Relaxed surfaces of K2BeSe2 (Ibam)

Miller indices refer to the conventional cell with roughly a = 6.9 Å, b = 13.0 Å, c = 6.1 Å. A slab's termination, or an adsorbate's site, needn't be the most stable one. Unless it was free, the lattice is the bulk crystal's, which may come from another functional.

A (010) slab (4 Be, 8 K and 8 Se atoms), relaxed in RPBE:
20
Lattice="6.2184 0 0 0 7.048 0 0 0 26.0421" pbc="T T F"
K 3.109 1.362 7.803
K 0 5.686 7.803
Se 0 2.314 8.43
Se 3.109 4.734 8.43
Be 1.555 3.524 9.699
Be 4.664 3.524 9.699
Se 3.109 2.331 10.96
Se 0 4.717 10.96
K 0 1.247 11.604
K 3.109 5.801 11.604
K 3.109 2.277 14.438
K 0 4.771 14.438
Se 0 1.193 15.082
Se 3.109 5.855 15.082
Be 1.555 0 16.344
Be 4.664 0 16.344
Se 3.109 1.21 17.612
Se 0 5.838 17.612
K 0 2.162 18.239
K 3.109 4.886 18.239

A (010) slab with H added as an adsorbate (4 Be, 1 H, 8 K and 8 Se atoms, net moment 1 μB), relaxed in RPBE with the first 12 atoms held:
21
Lattice="6.2184 0 0 0 7.048 0 0 0 26.0421" pbc="T T F"
K 3.109 1.362 6.553
K 0 5.686 6.553
Se 0 2.314 7.18
Se 3.109 4.734 7.18
Be 1.555 3.524 8.449
Be 4.664 3.524 8.449
Se 3.109 2.331 9.71
Se 0 4.717 9.71
K 0 1.247 10.354
K 3.109 5.801 10.354
K 3.109 2.277 13.188
K 0 4.771 13.188
Se 3.102 5.819 13.822
Se 6.208 1.144 13.862
Be 1.627 0.024 15.052
Be 4.596 7.031 15.095
Se 3.088 1.189 16.339
Se 6.199 5.815 16.318
K 6.178 2.064 17.179
K 3.087 4.909 17.209
H 5.668 4.623 18.017

A (011) slab (6 Be, 12 K and 12 Se atoms), relaxed in r2SCAN+rVV10:
30
Lattice="6.7233 0 0 -3.3617 7.106 0 0 0 30.9205" pbc="T T F"
K 4.546 2.969 7.8
Se 1.161 2.397 7.891
Be 0.355 0.836 9.008
K 1.127 5.441 9.011
Se -2.221 5.96 9.442
Se 5.495 1.118 10.509
K 2.359 1.772 10.927
Be 3.329 6.432 11.343
K -1.134 4.144 11.888
Se 2.133 4.71 12.21
Se -2.199 6.959 13.245
K 4.515 0.391 13.548
Be 3.349 5.18 14.088
K 1.139 2.85 14.686
Se 4.53 3.392 14.9
Se 2.193 5.664 16.021
K -1.139 6.206 16.234
Be 3.374 3.876 16.833
K 5.57 1.559 17.372
Se 2.199 2.097 17.676
Se 4.59 4.346 18.71
K 1.134 4.912 19.032
Be 3.394 2.624 19.578
K 1.003 0.178 19.993
Se 4.59 0.832 20.411
Se 2.221 3.096 21.478
Be 3.007 1.114 21.913
K -1.127 3.615 21.909
Se -1.161 6.659 23.029
K 2.177 6.087 23.121

A (110) slab (6 Be, 12 K and 12 Se atoms), relaxed in r2SCAN+rVV10:
30
Lattice="6.053 0 0 3.0265 7.2551 0 0 0 33.1267" pbc="T T F"
K 6.053 0.606 7.923
Se 3.027 0.527 8.966
K 6.053 4.576 9.575
Se 3.027 5.606 10.15
Be 4.555 7.244 10.619
Be 7.551 7.244 10.619
Se 6.053 1.662 11.068
K 3.027 2.688 11.631
Se 6.053 6.695 12.255
K 3.027 6.625 13.439
K 6.053 3.732 13.744
Se 3.027 3.673 14.93
K 3.027 0.44 15.471
Se 6.053 1.455 16.104
Be 1.516 3.115 16.563
Be 4.537 3.115 16.563
Se 6.053 4.775 17.023
K 3.027 5.79 17.656
Se 3.027 2.557 18.196
K 6.053 2.499 19.383
K 6.053 6.86 19.687
Se 3.027 6.791 20.872
K 3.027 3.542 21.496
Se 6.053 4.569 22.059
Be 4.524 6.241 22.508
Be 7.582 6.241 22.508
Se 3.027 0.625 22.976
K 6.053 1.655 23.552
Se 3.027 5.704 24.161
K 6.053 5.625 25.204

A (101) slab (6 Be, 12 K and 12 Se atoms), relaxed in r2SCAN+rVV10:
30
Lattice="7.8611 0 0 -2.6555 7.3989 0 0 0 27.5192" pbc="T T F"
K -1.481 5.871 7.739
Se 1.294 4.242 7.906
K 3.334 1.795 8.337
Se 3.451 7.331 8.5
Be 3.002 5.242 8.554
K -0.58 2.519 9.927
Se 4.48 4.379 9.985
Be 4.553 6.691 10.358
Se 1.469 0.089 10.65
K 1.391 5.572 10.993
K 3.608 1.969 12.227
Se 6.311 0.034 12.33
Be 0.558 0.867 12.613
K 5.734 5.001 12.915
Se 0.594 3.112 13.038
Se 1.737 0.2 14.481
K 1.802 5.71 14.604
Be 1.773 2.446 14.906
Se 3.88 3.279 15.189
K 6.584 1.343 15.292
K -1.716 5.14 16.526
Se 0.861 3.224 16.869
Be 2.983 4.02 17.161
Se 3.056 6.332 17.534
K 2.91 0.793 17.592
Se 4.085 3.381 19.02
Be 4.534 5.469 18.965
K 6.857 1.517 19.182
Se -1.619 6.47 19.613
K 1.156 4.84 19.78

A (010) slab (4 Be, 8 K and 8 Se atoms), relaxed in r2SCAN+rVV10:
20
Lattice="6.053 0 0 0 6.7233 0 0 0 25.7172" pbc="T T F"
K 3.027 1.253 7.778
K 0 5.47 7.778
Se 0 2.159 8.391
Se 3.027 4.565 8.391
Be 1.513 3.362 9.65
Be 4.54 3.362 9.65
Se 3.027 2.184 10.899
Se 0 4.539 10.899
K 0 1.141 11.506
K 3.027 5.582 11.506
K 3.027 2.22 14.211
K 0 4.503 14.211
Se 0 1.178 14.818
Se 3.027 5.546 14.818
Be 1.513 0 16.067
Be 4.54 0 16.067
Se 3.027 1.203 17.326
Se 0 5.52 17.326
K 0 2.109 17.939
K 3.027 4.615 17.939

A (130) slab (6 Be, 12 K and 12 Se atoms), relaxed in r2SCAN+rVV10:
30
Lattice="6.053 0 0 3.0265 11.96 0 0 0 28.3118" pbc="T T F"
K 6.053 5.241 7.842
Se 3.027 5.447 8.87
K 3.027 8.511 10.127
Se 6.053 7.459 10.183
Be 1.521 5.745 10.572
Be 4.532 5.745 10.572
K 3.027 2.887 10.896
Se 6.053 4.084 10.898
K 6.053 10.44 11.521
Se 3.027 6.042 12.276
Se 3.027 10.952 12.466
K 6.053 6.559 13.332
K 6.053 2.23 13.621
Se 3.027 1.026 13.654
Be 4.509 11.339 14.156
Be 7.597 11.339 14.156
K 3.027 8.487 14.691
Se 6.053 9.691 14.657
K 3.027 4.158 14.98
Se 3.027 11.725 15.846
Se 6.053 4.675 16.036
K 3.027 0.278 16.791
Se 3.027 6.633 17.413
K 6.053 7.83 17.416
Be 1.506 4.972 17.74
Be 4.547 4.972 17.74
Se 3.027 3.258 18.129
K 6.053 2.206 18.185
Se 6.053 5.27 19.442
K 3.027 5.476 20.47

A (021) slab (10 Be, 20 K and 20 Se atoms), relaxed in r2SCAN+rVV10:
50
Lattice="6.7233 0 0 0 17.6606 0 0 0 24.857" pbc="T T F"
K 5.749 7.621 7.803
K 4.336 16.451 7.803
Se 1.036 2.936 7.873
Se 2.326 11.767 7.873
K 4.421 3.441 8.04
K 5.664 12.271 8.04
Se 2.33 7.928 8.259
Se 1.032 16.759 8.259
Be 0.256 1.097 8.471
Be 3.105 9.928 8.471
Se 5.402 0.902 10.01
K 1.29 5.365 9.977
Se 4.683 9.732 10.01
K 2.072 14.195 9.977
Be 3.471 7.756 10.203
Be 6.614 16.587 10.203
Se 4.669 5.835 10.436
Se 5.416 14.666 10.436
K 2.278 1.358 10.563
K 1.083 10.189 10.563
K 5.671 3.372 12.194
Se 2.286 7.643 12.16
K 4.414 12.202 12.194
Se 1.076 16.473 12.16
Be 3.472 5.718 12.429
Be 6.613 14.549 12.429
Se 2.286 3.794 12.697
K 5.671 8.065 12.663
Se 1.076 12.624 12.697
K 4.414 16.895 12.663
K 1.083 1.248 14.294
K 2.278 10.078 14.294
Se 4.669 5.602 14.421
Se 5.416 14.432 14.421
Be 3.471 3.68 14.654
Be 6.614 12.511 14.654
Se 4.683 1.705 14.847
Se 5.402 10.535 14.847
K 1.29 6.072 14.88
K 2.072 14.902 14.88
Be 3.105 1.509 16.386
Be 0.256 10.339 16.386
Se 2.33 3.509 16.598
Se 1.032 12.339 16.598
K 4.421 7.996 16.817
K 5.664 16.827 16.817
Se 1.036 8.501 16.984
Se 2.326 17.331 16.984
K 5.749 3.816 17.054
K 4.336 12.647 17.054

A (321) slab (12 Be, 24 K and 24 Se atoms), relaxed in r2SCAN+rVV10:
60
Lattice="7.8611 0 0 2.0053 16.6616 0 0 0 28.6552" pbc="T T F"
Se 6.093 9.704 7.822
K 1.344 8.412 7.932
K 7.092 12.701 7.86
Se 3.933 6.751 8.998
Be 5.649 7.972 8.991
Se 9.174 11.117 9.688
K 7.409 1.139 9.834
Be 7.097 10.182 9.769
Se 8.232 14.87 9.9
K 3.378 13.537 9.992
Se 7.073 8.065 10.71
K 3.905 9.551 10.782
K 5.814 5.154 10.936
Be 8.187 12.794 10.858
Se 6.073 11.889 10.978
K 1.905 6.344 11.577
Se 3.512 16.241 11.745
Se 0.595 3.381 11.906
Be 9.275 15.351 11.864
K 3.553 1.957 12.024
K 6.228 14.64 12.666
Se 9.233 13.284 12.828
Be 0.535 1.318 12.885
K 8.17 10.224 12.867
Se 6.284 0.45 13.007
Se 3.859 4.752 13.663
Se 3.018 8.58 13.836
K 4.111 11.67 13.755
Be 1.719 3.925 13.856
K 6.008 7.262 13.897
Se 1.643 1.854 14.819
K 6.514 3.173 14.759
Be 2.942 6.509 14.799
K 2.556 15.426 14.9
Se 0.802 5.682 14.992
Se 6.238 9.984 15.648
K 4.352 0.21 15.789
Be 4.126 9.116 15.77
Se 5.294 13.812 15.828
K 8.299 12.456 15.99
K 1.108 8.477 16.631
Se 4.066 7.053 16.75
Be 5.252 11.745 16.791
Se 3.154 10.855 16.91
K 2.755 4.09 17.078
K 6.707 5.28 17.719
Se 8.454 15.207 17.677
Be 6.34 14.301 17.797
K 0.756 0.883 17.873
Se 5.449 2.369 17.945
K 3.288 13.559 18.663
K 5.113 9.295 18.821
Se 6.296 12.225 18.755
Be 5.425 0.252 18.886
Se 5.353 15.979 18.968
Be 6.873 2.462 19.664
Se 0.728 3.684 19.657
K 3.317 2.022 20.723
Se 6.429 0.73 20.833
K 7.435 14.395 20.795

A (312) slab (12 Be, 24 K and 24 Se atoms), relaxed in r2SCAN+rVV10:
60
Lattice="7.8611 0 0 -2.9807 18.6606 0 0 0 25.7886" pbc="T T F"
K 3.363 12.426 7.739
K 1.031 8.993 7.751
Se 6.045 10.672 8.021
Se 3.809 7.551 8.303
Be 5.528 8.675 8.661
Se 4.086 15.347 8.692
Se -1.48 18.381 8.712
Be 4.501 17.442 8.927
K 1.218 16.664 9.045
K -1.048 13.639 9.116
K 5.783 5.247 9.441
K 3.521 1.974 9.601
Be -0.815 10.519 10.042
Se 0.554 3.315 10.083
Se 6.258 0.118 10.184
Be 0.51 1.079 10.228
Se 1.266 11.468 10.156
Se -0.883 8.206 10.275
K 1.848 6.195 10.689
K 3.796 9.504 10.924
K 3.315 13.658 11.413
K -2.39 16.671 11.582
Se -1.81 11.708 11.732
Se 0.311 14.883 11.846
Be 0.286 12.604 11.925
Be 1.699 3.22 12.034
Se 3.85 4.073 12.066
Se 1.655 0.94 12.32
K 6.532 2.275 12.667
K 1.412 17.789 12.757
K 0.268 9.47 13.032
K 5.99 6.323 13.122
Se 3.006 7.658 13.468
Se 0.811 4.525 13.723
Be 2.962 5.378 13.754
Se 1.369 12.376 13.943
Be 1.394 14.655 13.864
Se 3.49 15.551 14.057
K 4.071 10.588 14.207
K -1.635 13.6 14.376
K -2.116 17.755 14.864
K 2.813 2.404 15.1
Se 5.544 0.392 15.514
Be 4.151 7.519 15.561
Se 6.264 8.48 15.605
Se 0.414 15.791 15.633
Se 4.106 5.283 15.705
Be 2.495 16.74 15.746
K 1.14 6.624 16.188
K 6.739 3.351 16.348
K 0.462 10.595 16.744
K 2.728 13.619 16.672
Be 5.04 9.817 16.862
Se 3.16 8.878 17.076
Se 5.455 11.912 17.097
Be 4.013 18.583 17.128
Se 0.852 1.048 17.486
Se 3.496 16.586 17.768
K -1.683 14.833 18.05
K 0.649 18.265 18.038

A (312) slab (12 Be, 24 K and 24 Se atoms), relaxed in r2SCAN+rVV10:
60
Lattice="7.8611 0 0 -2.9807 18.6606 0 0 0 26.262" pbc="T T F"
Se 4.332 15.385 8.087
Se -1.272 18.429 8.062
K 1.407 16.599 8.181
Be 4.715 17.453 8.254
K -1.04 13.413 8.437
K 6.046 5.168 8.928
K 3.686 1.955 8.985
Se 0.757 3.362 9.335
Se 6.406 0.175 9.433
Be 0.655 1.096 9.515
Se 1.259 11.223 9.737
Se -0.997 8.12 9.798
K 3.934 9.378 10.02
Be -0.586 10.187 10.001
K 1.652 6.276 10.255
K 3.299 13.603 10.544
K -2.299 16.681 10.951
Se 5.997 11.6 11.106
Se 0.322 14.759 11.112
Be 1.791 3.25 11.327
Be 0.296 12.509 11.342
Se 3.939 4.206 11.409
Se 1.732 1.004 11.649
K 6.603 2.226 11.914
K 1.432 17.72 11.938
K 6.012 6.411 12.576
K 0.323 9.4 12.721
Se 3.068 7.714 12.849
Se 0.856 4.583 12.983
Be 2.954 5.438 13.115
Be 1.382 14.64 13.147
Se 3.479 15.495 13.279
Se 1.268 12.364 13.413
K 4.013 10.678 13.541
K -1.676 13.667 13.686
K 2.904 2.358 14.324
K -2.267 17.852 14.348
Se 5.584 0.413 14.613
Be 4.039 7.569 14.92
Se 0.397 15.872 14.853
Be 2.545 16.828 14.935
Se 4.013 5.319 15.15
Se 6.2 8.479 15.156
K 6.634 3.397 15.311
K 1.036 6.475 15.718
K 2.684 13.802 16.006
K 0.401 10.7 16.241
Be 4.922 9.891 16.261
Se 3.077 8.855 16.525
Se 5.332 11.958 16.464
Be 6.661 0.321 16.747
Se 0.911 1.243 16.829
Se 3.579 16.716 16.927
K -1.71 14.91 17.334
K 0.649 18.123 17.276
K 5.375 6.666 17.825
Be -0.379 2.625 18.008
K 2.929 3.479 18.081
Se 5.608 1.649 18.2
Se 0.004 4.693 18.175

A (211) slab (8 Be, 16 K and 16 Se atoms), relaxed in r2SCAN+rVV10:
40
Lattice="7.8611 0 0 -0.3251 11.6176 0 0 0 25.6069" pbc="T T F"
K 5.995 5.2 7.905
Se 1.232 11.215 7.877
Be 7.218 10.311 8.258
K 3.594 1.929 8.449
Se 6.795 8.217 8.389
K 3.907 9.532 8.527
Se 0.667 3.376 8.606
Be 0.568 1.169 9.138
K 1.584 6.472 9.094
Se 6.313 0.237 9.253
Se 3.879 4.551 10.496
Be 1.739 3.585 10.572
K 0.298 9.991 11.045
Se 1.695 1.397 11.229
K 6.559 2.7 11.338
K 5.966 6.932 11.338
Se 2.982 8.236 11.539
Se 0.822 5.122 12.023
Be 2.924 6.011 12.033
K 4.081 11.238 11.982
K 2.91 3.15 13.625
Be 4.067 8.377 13.574
Se 6.169 9.265 13.584
Se 4.01 6.152 14.068
K 0.758 0.07 14.268
K 1.025 7.455 14.269
Se 5.622 1.373 14.378
K 6.693 4.396 14.562
Be 5.252 10.802 15.035
Se 3.112 9.837 15.111
Se 1.003 2.533 16.354
Be 6.748 1.6 16.469
K 5.407 7.916 16.513
Se 6.324 11.012 17
K 3.084 4.855 17.08
K 3.723 0.841 17.158
Se 0.196 6.17 17.217
Be 7.634 4.076 17.349
Se 5.759 3.173 17.73
K 0.996 9.187 17.702

A (211) slab (8 Be, 16 K and 16 Se atoms), relaxed in r2SCAN+rVV10:
40
Lattice="7.8611 0 0 -0.3251 11.6176 0 0 0 27.0974" pbc="T T F"
K 1.279 8.996 7.795
Se 6.022 10.314 7.926
K 7.493 1.59 8.355
Se 3.877 7.197 8.574
Be 5.587 8.404 8.775
Be 7.025 10.444 9.921
Se 1.244 11.354 10.012
K 5.793 5.297 10.183
Se 7.014 8.203 10.485
K 3.598 2.019 10.698
Se 0.605 3.415 10.843
K 3.856 9.644 10.821
K 1.874 6.381 11.054
Se 6.332 0.316 11.407
Be 0.572 1.214 11.436
Se 3.863 4.464 12.817
Be 1.733 3.604 12.854
K 0.264 9.958 12.96
Se 1.681 1.397 13.438
K 5.986 6.884 13.496
K 6.536 2.708 13.601
Se 2.979 8.195 13.659
K 4.072 11.251 14.137
Be 2.928 5.988 14.243
Se 0.797 5.128 14.281
Be 4.089 8.378 15.661
Se 6.19 9.276 15.69
K 2.787 3.211 16.043
Se 4.056 6.177 16.254
K 0.48 11.566 16.276
K 1.063 7.573 16.4
Se 5.508 1.389 16.612
K 6.729 4.295 16.915
Se 3.092 9.855 17.085
Be 5.172 10.765 17.176
Be 6.935 1.188 18.323
Se 0.784 2.394 18.523
K 5.029 8.002 18.742
Se 6.175 10.895 19.172
K 3.382 0.596 19.302

A (121) slab (6 Be, 12 K and 12 Se atoms), relaxed in r2SCAN+rVV10:
30
Lattice="7.8611 0 0 0.5447 9.0302 0 0 0 26.3277" pbc="T T F"
K 4.396 0.587 7.967
K 1.133 7.237 8.225
Se 7.296 1.217 8.944
Be 6.311 3.125 9.071
Se 4.164 3.372 9.375
Se 7.156 5.04 9.589
Se 3.875 7.239 9.911
Be 5.013 5.281 10.286
K 2.058 1.106 10.9
K 6.828 7.855 11.202
K 1.985 4.73 11.366
K 6.077 2.492 11.992
Be 3.78 7.359 12.211
Se 4.874 5.402 12.63
Se 1.678 7.613 13.054
Se 4.177 0.149 13.274
Se 0.982 2.36 13.698
Be 2.076 0.402 14.116
K 7.639 5.27 14.335
K 3.871 3.032 14.961
K 7.433 8.937 15.125
K 3.798 6.655 15.428
Be 0.843 2.48 16.042
Se 1.981 0.523 16.417
Se 6.561 2.722 16.739
Se 1.692 4.39 16.953
Be 7.406 4.637 17.256
Se 6.421 6.545 17.384
K 4.723 0.525 18.103
K 1.46 7.175 18.36
